Relaxed structures: R-3 MgTiO3(01-12) on C2/c Nb2O5(100)

1 cell of MgTiO3(01-12) on 1 of Nb2O5(100), with [2-1-10] along [010]; the film is strained by +1.8% and −3.5% in the plane and +1.3% along its normal. The learned potential PET-MAD placed the film on the substrate, for up to three pairs of terminations. DFT then relaxed up to 6 Å on each side of the interface, with the rest of the substrate held and the rest of the film rigid, and the same atoms of each slab alone.

The interface (10 Mg, 12 Nb, 60 O and 10 Ti atoms), relaxed in r2SCAN+rVV10:
92
Lattice="4.868 0 0 0 5.5447 0 0 0 50.4" pbc="T T F"
O 4.728 2.349 7.204
O 0.142 5.122 7.207
Nb 3.782 0.767 8.005
O 2.331 2.125 7.989
Nb 1.077 3.539 8.004
O 2.537 4.896 7.987
O 4.353 0.87 9.796
O 0.513 3.641 9.796
O 2.152 0.005 11.132
O 2.714 2.777 11.132
Nb 3.685 1.32 11.533
Nb 1.184 4.093 11.534
O 0.352 2.2 12.339
O 4.516 4.972 12.339
O 2.786 1.142 13.431
O 2.082 3.915 13.431
Nb 1.259 2.033 14.246
Nb 3.609 4.805 14.246
O 0.276 0.571 14.628
O 4.592 3.344 14.628
O 1.948 2.5 15.968
O 2.92 5.272 15.968
O 4.592 1.657 17.307
O 0.276 4.429 17.307
Nb 3.609 0.195 17.69
Nb 1.259 2.967 17.69
O 2.082 1.086 18.505
O 2.786 3.858 18.505
O 4.513 0.033 19.598
O 0.356 2.802 19.601
Nb 1.164 0.919 20.441
Nb 3.681 3.69 20.382
O 2.715 2.23 20.803
O 2.152 4.996 20.8
O 4.385 4.187 22.106
O 0.521 1.361 22.162
O 2.713 0.512 23.559
O 2.13 3.326 23.557
Nb 3.666 4.545 23.805
Nb 1.157 1.828 23.945
O 4.483 2.713 24.57
O 0.332 5.439 24.654
O 1.846 1.631 25.868
O 2.835 4.47 25.953
Mg 3.605 2.506 26.33
Ti 1.236 5.304 26.32
O 0.275 3.861 27.075
O 4.548 0.899 27.189
Mg 1.171 2.202 27.866
Ti 3.687 4.978 27.905
O 2.006 0.217 28.153
O 2.947 3.039 28.291
O 4.309 4.838 29.641
O 0.397 2.105 29.752
Mg 1.218 0.148 30.039
Ti 3.619 2.883 30.019
O 2.707 1.446 30.77
O 2.123 4.045 30.881
Ti 1.21 2.607 31.638
Mg 3.622 5.343 31.606
O 4.427 3.38 31.914
O 0.523 0.662 32.018
O 1.877 2.446 33.375
O 2.839 5.276 33.478
Ti 1.19 0.504 33.754
Mg 3.644 3.313 33.786
O 0.269 4.619 34.517
O 4.562 1.657 34.615
Mg 1.188 2.964 35.345
Ti 3.644 0.228 35.377
O 1.993 1.001 35.653
O 2.957 3.827 35.757
O 4.311 0.067 37.114
O 0.405 2.897 37.217
Mg 1.21 0.934 37.525
Ti 3.624 3.67 37.493
O 2.703 2.24 38.256
O 2.129 4.841 38.346
Mg 3.615 0.578 39.075
Ti 1.221 3.402 39.105
O 4.438 4.178 39.385
O 0.506 1.458 39.513
O 1.896 3.268 40.812
O 2.831 0.552 40.942
Ti 1.084 1.348 41.275
Mg 3.713 4.004 41.281
O 0.318 5.372 42.019
O 4.631 2.435 42.172
Ti 3.453 0.816 42.687
Mg 1.314 3.733 42.772
O 2.066 1.861 43.082
O 2.956 4.718 43.21

The strained slab of R-3 MgTiO3(01-12) alone (10 Mg, 30 O and 10 Ti atoms), relaxed in r2SCAN+rVV10:
50
Lattice="4.868 0 0 0 5.5447 0 0 0 30.72" pbc="T T F"
O 1.864 1.577 6.711
O 2.765 4.424 6.831
Mg 3.515 2.554 7.136
Ti 1.382 5.471 7.233
O 0.203 3.855 7.74
O 4.513 0.919 7.908
Mg 1.117 2.29 8.636
Ti 3.751 4.94 8.638
O 2.004 0.189 8.98
O 2.928 3.018 9.106
O 4.325 4.827 10.403
O 0.393 2.109 10.532
Mg 1.216 0.158 10.845
Ti 3.611 2.885 10.813
O 2.704 1.446 11.574
O 2.124 4.051 11.678
Ti 1.209 2.613 12.431
Mg 3.621 5.349 12.399
O 4.426 3.385 12.707
O 0.522 0.667 12.811
O 1.876 2.452 14.168
O 2.838 5.281 14.271
Ti 1.188 0.51 14.547
Mg 3.643 3.318 14.579
O 0.268 4.625 15.309
O 4.561 1.663 15.408
Mg 1.187 2.97 16.138
Ti 3.643 0.234 16.17
O 1.992 1.006 16.446
O 2.956 3.833 16.549
O 4.31 0.073 17.907
O 0.404 2.902 18.01
Mg 1.209 0.94 18.318
Ti 3.623 3.675 18.285
O 2.702 2.246 19.048
O 2.128 4.847 19.138
Mg 3.614 0.584 19.868
Ti 1.22 3.408 19.898
O 4.437 4.183 20.178
O 0.505 1.464 20.306
O 1.895 3.273 21.605
O 2.83 0.558 21.735
Ti 1.083 1.354 22.067
Mg 3.712 4.01 22.073
O 0.317 5.378 22.812
O 4.63 2.441 22.965
Ti 3.452 0.821 23.479
Mg 1.313 3.739 23.565
O 2.065 1.866 23.875
O 2.955 4.724 24.003
